Relaxed structures from a DFT study of these cases:
- atomic F on the Si-terminated C54-TiSi2(111) surface; axes a < b < c, 1.5 F atoms/nm²
- subsurface interstitial F under the Si-terminated C54-TiSi2(111) surface; axes a < b < c, 1.5 F atoms/nm²
- inward diffusion of F at the Si-terminated C54-TiSi2(111) surface; axes a < b < c, 1.5 F atoms/nm²
- outward diffusion of F at the Si-terminated C54-TiSi2(111) surface; axes a < b < c, 1.5 F atoms/nm²
- the transition state for diffusion of F into the Si-terminated C54-TiSi2(111) surface; axes a < b < c, 1.5 F atoms/nm²

They can include metastable forms, forms that only their symmetry keeps from distorting, and reference structures, such as a clean host or a free molecule. Many lattices were held, and may come from another functional. Learned potentials proposed many of the starting structures, and made any amorphous part.

A slab (1 F, 36 Si and 18 Ti atoms), relaxed in rev-vdW-DF2 with the first 15 atoms held:
55
Lattice="7.6399 0 0 -3.5942 8.9087 0 0 0 24.4" pbc="T T F"
Si 1.923 2.756 5.5
Si -1.822 5.725 5.5
Si 2.073 8.695 5.5
Si 4.988 2.775 6.434
Si 1.243 5.744 6.434
Si -2.502 8.714 6.434
Ti 3.425 0.784 6.756
Ti -0.319 3.754 6.756
Ti 3.576 6.724 6.756
Ti 6.49 0.804 7.689
Ti 2.746 3.773 7.689
Ti -0.999 6.743 7.689
Si 1.183 1.783 8.011
Si 5.079 4.752 8.011
Si 1.334 7.722 8.011
Si 4.256 1.83 8.926
Si 0.513 4.793 8.927
Si 4.408 7.766 8.929
Si -1.104 2.856 9.216
Si 2.788 5.823 9.215
Si -0.955 8.799 9.213
Si 1.942 2.865 10.15
Si -1.797 5.824 10.139
Si 2.097 8.795 10.14
Ti 0.391 0.862 10.51
Ti 4.285 3.831 10.505
Ti 0.539 6.803 10.496
Ti 3.434 0.91 11.422
Ti -0.311 3.88 11.421
Ti 3.587 6.844 11.408
Si 5.782 1.839 11.727
Si 2.041 4.83 11.744
Si -1.707 7.784 11.711
Si 1.237 1.912 12.713
Si 5.13 4.89 12.699
Si 1.391 7.847 12.692
Si 3.513 2.935 12.996
Si -0.23 5.902 12.983
Si 3.667 8.866 12.982
Si -1.049 2.947 13.755
Si 2.86 5.936 13.805
Si -0.895 8.88 13.752
Ti -2.455 6.902 14.342
Ti 5.034 0.951 14.366
Ti 1.288 3.941 14.376
Ti 0.456 0.978 15.15
Ti 4.338 4.017 15.148
Ti 0.629 6.942 15.125
Si 2.786 2.075 15.476
Si -0.954 5.041 15.486
Si 2.956 7.878 15.484
Si 6.477 2.71 16.11
Si -0.978 8.651 16.114
Si 2.619 5.578 16.334
F 2.368 5.397 17.951

A slab (1 F, 36 Si and 18 Ti atoms), relaxed in rev-vdW-DF2 with the first 15 atoms held:
55
Lattice="7.6399 0 0 -3.5942 8.9087 0 0 0 24.4" pbc="T T F"
Si 1.923 2.756 5.5
Si -1.822 5.725 5.5
Si 2.073 8.695 5.5
Si 4.988 2.775 6.434
Si 1.243 5.744 6.434
Si -2.502 8.714 6.434
Ti 3.425 0.784 6.756
Ti -0.319 3.754 6.756
Ti 3.576 6.724 6.756
Ti 6.49 0.804 7.689
Ti 2.746 3.773 7.689
Ti -0.999 6.743 7.689
Si 1.183 1.783 8.011
Si 5.079 4.752 8.011
Si 1.334 7.722 8.011
Si 4.26 1.832 8.928
Si 0.515 4.801 8.929
Si 4.41 7.767 8.928
Si -1.102 2.864 9.215
Si 2.792 5.827 9.214
Si -0.952 8.796 9.213
Si 1.949 2.856 10.136
Si -1.797 5.827 10.139
Si 2.098 8.788 10.135
Ti 0.385 0.868 10.499
Ti 4.288 3.835 10.513
Ti 0.54 6.802 10.515
Ti 3.435 0.91 11.419
Ti -0.305 3.884 11.429
Ti 3.586 6.839 11.424
Si 5.779 1.84 11.703
Si 2.037 4.806 11.717
Si -1.715 7.781 11.708
Si 1.244 1.918 12.693
Si 5.141 4.886 12.719
Si 1.407 7.866 12.691
Si 3.518 2.932 12.996
Si -0.218 5.945 13.004
Si 3.673 8.873 12.974
Si -1.062 2.912 13.72
Si 2.829 5.916 13.744
Si -0.888 8.86 13.736
Ti -2.476 6.909 14.34
Ti 5.018 0.955 14.361
Ti 1.253 3.935 14.357
Ti 0.483 1.011 15.109
Ti 4.387 3.977 15.143
Ti 0.636 6.986 15.201
Si 2.776 2.134 15.483
Si 2.958 8.033 15.485
Si -0.974 5.086 15.607
Si -1.104 2.738 16.071
Si 2.801 5.703 16.09
Si -0.992 8.732 16.096
F -0.34 5.826 17.037

A slab (1 F, 36 Si and 18 Ti atoms), relaxed in rev-vdW-DF2 with the first 15 atoms held:
55
Lattice="7.6399 0 0 -3.5942 8.9087 0 0 0 24.4" pbc="T T F"
Si 1.923 2.756 5.5
Si -1.822 5.725 5.5
Si 2.073 8.695 5.5
Si 4.988 2.775 6.434
Si 1.243 5.744 6.434
Si -2.502 8.714 6.434
Ti 3.425 0.784 6.756
Ti -0.319 3.754 6.756
Ti 3.576 6.724 6.756
Ti 6.49 0.804 7.689
Ti 2.746 3.773 7.689
Ti -0.999 6.743 7.689
Si 1.183 1.783 8.011
Si 5.079 4.752 8.011
Si 1.334 7.722 8.011
Si 4.257 1.838 8.925
Si 0.521 4.789 8.926
Si 4.414 7.777 8.925
Si -1.097 2.875 9.183
Si 2.788 5.836 9.207
Si -0.94 8.804 9.21
Si -1.801 5.804 10.12
Si 1.949 2.858 10.153
Si 2.114 8.763 10.179
Ti 0.416 0.865 10.523
Ti 4.251 3.863 10.496
Ti 0.535 6.769 10.517
Ti 3.462 0.9 11.44
Ti -0.32 3.862 11.438
Ti 3.56 6.854 11.43
Si 5.751 1.947 11.494
Si -1.614 7.712 11.649
Si 2.032 4.801 11.78
Si 1.314 1.985 12.7
Si 5.035 4.944 12.692
Si 1.358 7.795 12.728
Si -3.479 8.736 12.882
Si 3.575 2.895 13.029
Si -0.26 5.894 13.04
F 6.51 0.956 13.738
Si -1.115 3.344 13.79
Si 2.811 5.972 13.817
Si -0.878 8.852 13.77
Ti 1.268 3.939 14.426
Ti -2.489 6.918 14.43
Ti 4.852 0.911 14.846
Ti 0.467 0.985 15.198
Ti 4.399 3.949 15.156
Ti 0.646 6.998 15.166
Si 2.71 2.129 15.611
Si -0.932 5.133 15.652
Si 2.979 7.946 15.781
Si -1.054 2.796 16.148
Si 2.793 5.644 16.174
Si -1.015 8.688 16.151

A slab (1 F, 36 Si and 18 Ti atoms), relaxed in rev-vdW-DF2 with the first 15 atoms held:
55
Lattice="7.6399 0 0 -3.5942 8.9087 0 0 0 24.4" pbc="T T F"
Si 1.923 2.756 5.5
Si -1.822 5.725 5.5
Si 2.073 8.695 5.5
Si 4.988 2.775 6.434
Si 1.243 5.744 6.434
Si -2.502 8.714 6.434
Ti 3.425 0.784 6.756
Ti -0.319 3.754 6.756
Ti 3.576 6.724 6.756
Ti 6.49 0.804 7.689
Ti 2.746 3.773 7.689
Ti -0.999 6.743 7.689
Si 1.183 1.783 8.011
Si 5.079 4.752 8.011
Si 1.334 7.722 8.011
Si 4.266 1.828 8.943
Si 0.514 4.815 8.925
Si 4.422 7.767 8.926
Si -1.095 2.857 9.223
Si 2.797 5.841 9.207
Si -0.94 8.8 9.211
Si 1.866 2.909 10.08
Si 2.126 8.774 10.113
Si -1.786 5.817 10.151
Ti 0.42 0.853 10.514
Ti 4.281 3.849 10.515
Ti 0.536 6.827 10.52
Ti 3.452 0.907 11.418
Ti -0.34 3.874 11.462
Ti 3.599 6.802 11.458
Si 1.939 4.89 11.701
Si -1.718 7.802 11.699
Si 5.934 1.67 11.768
F 3.647 2.872 12.174
Si 0.985 1.936 12.73
Si 1.45 7.829 12.721
Si 5.221 5.003 12.808
Si -0.199 5.922 13.056
Si 3.717 8.795 13.11
Si 6.352 3.015 13.745
Si -0.784 8.731 13.728
Si 2.94 5.719 13.781
Si 2.992 2.253 14
Ti 1.15 3.928 14.422
Ti 5.086 0.867 14.478
Ti -2.432 6.966 14.499
Ti 0.554 1.037 15.219
Ti 0.683 6.99 15.193
Ti 4.365 3.963 15.28
Si -0.951 5.113 15.574
Si 3.006 8.061 15.615
Si -1.064 2.759 16.097
Si -0.84 8.801 16.088
Si 2.776 5.726 16.157
Si 2.573 2.364 16.37

A slab (1 F, 36 Si and 18 Ti atoms), relaxed in rev-vdW-DF2 with the first 15 atoms held:
55
Lattice="7.6399 0 0 -3.5942 8.9087 0 0 0 24.4" pbc="T T F"
Si 1.923 2.756 5.5
Si -1.822 5.725 5.5
Si 2.073 8.695 5.5
Si 4.988 2.775 6.434
Si 1.243 5.744 6.434
Si -2.502 8.714 6.434
Ti 3.425 0.784 6.756
Ti -0.319 3.754 6.756
Ti 3.576 6.724 6.756
Ti 6.49 0.804 7.689
Ti 2.746 3.773 7.689
Ti -0.999 6.743 7.689
Si 1.183 1.783 8.011
Si 5.079 4.752 8.011
Si 1.334 7.722 8.011
Si 4.271 1.825 8.926
Si 0.508 4.817 8.901
Si 4.429 7.794 8.926
Si 2.844 5.889 9.117
Si -1.091 2.852 9.223
Si -0.942 8.798 9.225
Si 1.978 2.795 10.127
Si -1.818 5.823 10.15
Si 2.091 8.793 10.158
Ti 0.389 0.848 10.549
Ti 4.313 3.799 10.545
Ti 0.52 6.798 10.539
Si 2.091 4.905 11.296
Ti 3.42 0.926 11.447
Ti -0.351 3.893 11.413
Ti 3.585 6.827 11.437
Si 5.818 1.795 11.764
Si -1.724 7.788 11.751
Si 1.412 7.797 12.748
Si 1.294 1.64 12.821
F 1.378 4.036 12.789
Si 5.114 4.857 12.79
Si -0.368 6.052 12.986
Si 3.639 8.803 13.043
Si 3.718 2.785 13.115
Si -1.003 2.901 13.82
Si -0.806 8.855 13.839
Si 2.922 5.974 13.859
Ti 5.11 0.913 14.452
Ti -2.408 6.891 14.467
Ti 1.374 3.926 14.883
Ti 0.549 0.988 15.175
Ti 4.398 3.957 15.215
Ti 0.697 6.903 15.168
Si -0.909 5.016 15.513
Si 2.903 1.988 15.599
Si 3.014 7.993 15.581
Si -1.073 2.706 16.196
Si 2.87 5.712 16.239
Si -0.937 8.578 16.202

A slab (1 F, 36 Si and 18 Ti atoms), relaxed in rev-vdW-DF2 with the first 15 atoms held:
55
Lattice="7.6399 0 0 -3.5942 8.9087 0 0 0 24.4" pbc="T T F"
Si 1.923 2.756 5.5
Si -1.822 5.725 5.5
Si 2.073 8.695 5.5
Si 4.988 2.775 6.434
Si 1.243 5.744 6.434
Si -2.502 8.714 6.434
Ti 3.425 0.784 6.756
Ti -0.319 3.754 6.756
Ti 3.576 6.724 6.756
Ti 6.49 0.804 7.689
Ti 2.746 3.773 7.689
Ti -0.999 6.743 7.689
Si 1.183 1.783 8.011
Si 5.079 4.752 8.011
Si 1.334 7.722 8.011
Si 0.532 4.836 8.927
Si 4.467 7.77 8.931
Si 4.297 1.82 8.973
Si -1.075 2.924 9.205
Si 2.818 5.828 9.23
Si -0.906 8.795 9.228
Si 2.164 8.627 9.972
Si 1.945 2.913 10.155
Si -1.785 5.865 10.15
Ti 0.505 0.877 10.522
Ti 4.287 3.882 10.53
Ti 0.556 6.817 10.563
F 6.258 1.068 11.3
Ti 3.345 0.962 11.48
Ti -0.288 3.974 11.467
Ti 3.605 6.861 11.456
Si 2.05 4.86 11.79
Si -1.703 7.792 11.788
Si 5.395 2.384 12.211
Si 5.134 4.993 12.747
Si 1.148 1.922 12.78
Si 1.365 7.934 12.764
Si 3.278 3.008 13.131
Si -0.212 5.929 13.082
Si 3.689 8.704 13.249
Si 2.65 0.034 13.836
Si 2.854 6.022 13.828
Si -0.88 2.98 13.956
Ti 4.985 1.02 14.478
Ti 1.321 4.04 14.468
Ti -2.435 6.912 14.505
Ti 4.391 4.028 15.2
Ti 0.64 6.994 15.208
Ti 0.48 1.066 15.254
Si 2.79 2.159 15.643
Si -0.921 5.071 15.607
Si 2.936 8.101 15.689
Si 2.814 5.75 16.185
Si -0.959 8.718 16.193
Si 6.417 2.714 16.278

A slab (1 F, 36 Si and 18 Ti atoms), relaxed in rev-vdW-DF2 with the first 15 atoms held:
55
Lattice="7.6399 0 0 -3.5942 8.9087 0 0 0 24.4" pbc="T T F"
Si 1.923 2.756 5.5
Si -1.822 5.725 5.5
Si 2.073 8.695 5.5
Si 4.988 2.775 6.434
Si 1.243 5.744 6.434
Si -2.502 8.714 6.434
Ti 3.425 0.784 6.756
Ti -0.319 3.754 6.756
Ti 3.576 6.724 6.756
Ti 6.49 0.804 7.689
Ti 2.746 3.773 7.689
Ti -0.999 6.743 7.689
Si 1.183 1.783 8.011
Si 5.079 4.752 8.011
Si 1.334 7.722 8.011
Si 4.271 1.836 8.934
Si 0.517 4.802 8.931
Si 4.414 7.752 8.92
Si -1.094 2.868 9.205
Si 2.792 5.831 9.207
Si -0.945 8.804 9.216
Si 1.95 2.858 10.126
Si -1.792 5.86 10.129
Si 2.104 8.767 10.136
Ti 0.371 0.842 10.476
Ti 4.32 3.853 10.53
Ti 0.533 6.818 10.536
Ti 3.459 0.89 11.426
Ti -0.324 3.907 11.432
Ti 3.571 6.841 11.427
Si 5.816 1.798 11.664
Si 2.03 4.83 11.69
Si -1.746 7.856 11.75
Si 5.208 5.114 12.635
Si 1.377 7.845 12.731
Si 0.596 1.877 12.756
F 2.401 2.231 12.755
Si 4.091 3.037 12.999
Si -0.17 5.882 13.067
Si 3.627 8.675 13.128
Si 2.878 5.811 13.776
Si -1.123 3.115 13.909
Si -0.821 8.752 13.888
Ti 5.056 0.952 14.409
Ti 1.236 3.976 14.544
Ti -2.481 6.891 14.452
Ti 0.451 0.992 15.2
Ti 4.371 3.989 15.248
Ti 0.649 6.936 15.205
Si 2.807 2.013 15.5
Si -0.962 5.063 15.599
Si 2.927 8.051 15.658
Si 2.77 5.708 16.147
Si 6.52 2.692 16.242
Si -0.987 8.613 16.261

A slab (1 F, 36 Si and 18 Ti atoms), relaxed in rev-vdW-DF2 with the first 15 atoms held:
55
Lattice="7.6399 0 0 -3.5942 8.9087 0 0 0 24.4" pbc="T T F"
Si 1.923 2.756 5.5
Si -1.822 5.725 5.5
Si 2.073 8.695 5.5
Si 4.988 2.775 6.434
Si 1.243 5.744 6.434
Si -2.502 8.714 6.434
Ti 3.425 0.784 6.756
Ti -0.319 3.754 6.756
Ti 3.576 6.724 6.756
Ti 6.49 0.804 7.689
Ti 2.746 3.773 7.689
Ti -0.999 6.743 7.689
Si 1.183 1.783 8.011
Si 5.079 4.752 8.011
Si 1.334 7.722 8.011
Si 4.26 1.846 8.939
Si 0.531 4.796 8.919
Si 4.413 7.765 8.912
Si -1.092 2.864 9.217
Si 2.798 5.826 9.211
Si -0.942 8.811 9.199
Si -1.78 5.816 10.068
Si 2.089 8.787 10.134
Si 1.988 2.834 10.186
Ti 0.366 0.85 10.494
Ti 0.54 6.795 10.525
Ti 4.307 3.833 10.559
Ti 3.428 0.872 11.442
Ti -0.316 3.903 11.435
Ti 3.569 6.863 11.42
Si -1.737 7.839 11.64
Si 5.767 1.819 11.737
Si 2.016 4.821 11.702
Si 5.361 5.353 12.503
Si 1.04 1.963 12.596
Si 1.444 7.871 12.703
F 4.334 3.893 12.866
Si -0.041 5.88 13.056
Si 3.713 8.841 13.053
Si -0.788 8.623 13.742
Si 2.995 2.127 13.758
Si -1.009 2.859 13.798
Si 2.815 5.943 13.775
Ti 1.229 3.927 14.422
Ti 5.075 0.879 14.45
Ti -2.479 6.93 14.501
Ti 4.341 3.916 15.037
Ti 0.549 1.049 15.156
Ti 0.673 6.934 15.198
Si -0.99 5.014 15.441
Si 2.991 8.041 15.592
Si 2.672 2.28 16.122
Si 6.484 2.683 16.138
Si 2.85 5.676 16.114
Si -0.891 8.702 16.11

A slab (1 F, 36 Si and 18 Ti atoms), relaxed in rev-vdW-DF2 with the first 15 atoms held:
55
Lattice="7.6399 0 0 -3.5942 8.9087 0 0 0 24.4" pbc="T T F"
Si 1.923 2.756 5.5
Si -1.822 5.725 5.5
Si 2.073 8.695 5.5
Si 4.988 2.775 6.434
Si 1.243 5.744 6.434
Si -2.502 8.714 6.434
Ti 3.425 0.784 6.756
Ti -0.319 3.754 6.756
Ti 3.576 6.724 6.756
Ti 6.49 0.804 7.689
Ti 2.746 3.773 7.689
Ti -0.999 6.743 7.689
Si 1.183 1.783 8.011
Si 5.079 4.752 8.011
Si 1.334 7.722 8.011
Si 4.258 1.833 8.93
Si 0.513 4.797 8.93
Si 4.407 7.762 8.927
Si -1.107 2.863 9.219
Si 2.789 5.821 9.215
Si -0.954 8.798 9.208
Si -1.795 5.826 10.144
Si 2.091 8.79 10.136
Si 1.944 2.871 10.151
Ti 0.382 0.864 10.491
Ti 4.289 3.837 10.52
Ti 0.539 6.794 10.513
Ti 3.432 0.925 11.41
Ti -0.306 3.879 11.444
Ti 3.592 6.843 11.402
Si 5.787 1.836 11.725
Si -1.704 7.789 11.692
Si 2.048 4.831 11.758
Si 1.229 1.892 12.686
Si 5.118 4.902 12.721
Si 1.396 7.859 12.667
Si 3.516 2.936 13.024
Si -0.223 5.904 13.04
Si 3.659 8.862 12.953
Si -0.894 8.892 13.72
Si -1.105 2.945 13.76
Si 2.823 5.965 13.854
Ti 1.259 3.906 14.298
Ti -2.455 6.932 14.327
Ti 5.026 0.925 14.368
Ti 0.495 0.943 15.095
Ti 0.629 7.06 15.135
Ti 4.4 4.089 15.205
Si 2.806 2.153 15.472
Si 2.972 7.894 15.458
F 5.259 5.741 15.967
Si -0.843 2.871 16.099
Si -0.954 8.765 16.105
Si -0.016 5.044 16.343
Si 2.374 5.386 16.253

A slab (1 F, 36 Si and 18 Ti atoms), relaxed in rev-vdW-DF2 with the first 15 atoms held:
55
Lattice="7.6399 0 0 -3.5942 8.9087 0 0 0 24.4" pbc="T T F"
Si 1.923 2.756 5.5
Si -1.822 5.725 5.5
Si 2.073 8.695 5.5
Si 4.988 2.775 6.434
Si 1.243 5.744 6.434
Si -2.502 8.714 6.434
Ti 3.425 0.784 6.756
Ti -0.319 3.754 6.756
Ti 3.576 6.724 6.756
Ti 6.49 0.804 7.689
Ti 2.746 3.773 7.689
Ti -0.999 6.743 7.689
Si 1.183 1.783 8.011
Si 5.079 4.752 8.011
Si 1.334 7.722 8.011
Si 4.265 1.838 8.919
Si 0.519 4.801 8.93
Si 4.419 7.763 8.931
Si -1.092 2.865 9.198
Si 2.792 5.829 9.207
Si -0.944 8.798 9.221
Si 2.084 8.795 10.129
Si 1.95 2.841 10.152
Si -1.785 5.827 10.15
Ti 0.4 0.852 10.54
Ti 4.274 3.854 10.499
Ti 0.549 6.793 10.533
Ti 3.442 0.897 11.431
Ti -0.294 3.871 11.417
Ti 3.574 6.832 11.4
Si 5.705 1.972 11.638
Si 2.037 4.794 11.714
Si -1.702 7.755 11.751
Si 5.157 4.875 12.69
Si 6.979 0.257 12.766
Si 1.284 1.885 12.759
Si 1.413 7.775 12.772
Si 3.531 2.94 13.014
Si -0.194 5.832 13.046
Si 2.846 5.851 13.747
Si -1.001 2.938 13.806
Si -0.823 8.867 13.768
F 4.097 8.255 14.211
Ti 4.999 1.001 14.357
Ti 1.326 3.904 14.41
Ti -2.283 6.736 14.442
Ti 4.434 4.031 15.159
Ti 0.712 6.948 15.179
Ti 0.488 1.056 15.268
Si 2.86 2.105 15.546
Si -0.809 4.983 15.584
Si 2.961 5.91 16.101
Si -0.929 8.672 16.127
Si 6.5 2.7 16.202
Si 2.585 8.351 16.214

A slab (1 F, 36 Si and 18 Ti atoms), relaxed in rev-vdW-DF2 with the first 15 atoms held:
55
Lattice="7.6399 0 0 -3.5942 8.9087 0 0 0 24.4" pbc="T T F"
Si 1.923 2.756 5.5
Si -1.822 5.725 5.5
Si 2.073 8.695 5.5
Si 4.988 2.775 6.434
Si 1.243 5.744 6.434
Si -2.502 8.714 6.434
Ti 3.425 0.784 6.756
Ti -0.319 3.754 6.756
Ti 3.576 6.724 6.756
Ti 6.49 0.804 7.689
Ti 2.746 3.773 7.689
Ti -0.999 6.743 7.689
Si 1.183 1.783 8.011
Si 5.079 4.752 8.011
Si 1.334 7.722 8.011
Si 4.259 1.819 8.931
Si 0.512 4.797 8.93
Si 4.409 7.773 8.929
Si -1.103 2.853 9.207
Si 2.789 5.83 9.21
Si -0.955 8.796 9.225
Si 1.947 2.845 10.148
Si -1.802 5.841 10.145
Si 2.102 8.8 10.142
Ti 0.394 0.861 10.526
Ti 4.277 3.834 10.492
Ti 0.539 6.808 10.506
Ti 3.444 0.891 11.443
Ti -0.307 3.882 11.396
Ti 3.594 6.849 11.419
Si 5.794 1.846 11.712
Si 2.039 4.812 11.724
Si -1.706 7.798 11.758
Si 1.22 1.915 12.719
Si 5.119 4.888 12.666
Si 1.382 7.853 12.719
Si 3.502 2.946 12.962
Si -0.242 5.882 12.988
Si 3.652 8.885 13.02
Si -1.037 2.996 13.741
Si 2.818 5.953 13.72
Si -0.86 8.867 13.917
Ti 5.031 1.043 14.226
Ti 1.29 3.945 14.351
Ti -2.466 6.886 14.371
Ti 4.369 4.01 15.101
Ti 0.658 6.93 15.116
Ti 0.423 0.874 15.248
Si 2.774 2.039 15.439
Si -0.933 5.042 15.476
Si 2.811 5.825 16.024
F -2.809 7.968 16.047
Si 6.453 2.645 16.094
Si 3.522 0.048 16.421
Si 2.271 8.692 16.381

A slab (1 F, 36 Si and 18 Ti atoms), relaxed in rev-vdW-DF2 with the first 15 atoms held:
55
Lattice="7.6399 0 0 -3.5942 8.9087 0 0 0 24.4" pbc="T T F"
Si 1.923 2.756 5.5
Si -1.822 5.725 5.5
Si 2.073 8.695 5.5
Si 4.988 2.775 6.434
Si 1.243 5.744 6.434
Si -2.502 8.714 6.434
Ti 3.425 0.784 6.756
Ti -0.319 3.754 6.756
Ti 3.576 6.724 6.756
Ti 6.49 0.804 7.689
Ti 2.746 3.773 7.689
Ti -0.999 6.743 7.689
Si 1.183 1.783 8.011
Si 5.079 4.752 8.011
Si 1.334 7.722 8.011
Si 4.258 1.827 8.93
Si 0.511 4.792 8.927
Si 4.408 7.772 8.931
Si -1.106 2.853 9.215
Si 2.789 5.829 9.209
Si -0.956 8.802 9.219
Si 1.95 2.856 10.144
Si -1.805 5.821 10.135
Si 2.094 8.811 10.15
Ti 0.394 0.868 10.521
Ti 4.284 3.826 10.513
Ti 0.532 6.804 10.49
Ti 3.439 0.908 11.445
Ti -0.303 3.874 11.402
Ti 3.582 6.865 11.41
Si 2.042 4.818 11.692
Si -1.704 7.777 11.724
Si 5.792 1.861 11.757
Si 1.223 1.934 12.723
Si 5.139 4.892 12.667
Si 1.379 7.831 12.685
Si 3.523 2.934 13.04
Si -0.236 5.894 12.953
Si 3.666 8.876 13.025
Si 2.85 5.924 13.718
Si -0.955 8.885 13.759
Si -1.073 2.997 13.853
Ti 5.003 0.936 14.296
Ti 1.288 3.966 14.327
Ti -2.465 6.867 14.368
Ti 4.371 4.094 15.135
Ti 0.644 6.885 15.094
Ti 0.506 1.122 15.206
Si -0.926 4.926 15.458
Si 2.958 8.095 15.471
F 1.36 2.776 15.971
Si 2.788 5.799 16.102
Si -0.691 8.814 16.098
Si 3.722 2.079 16.335
Si 6.116 2.419 16.251
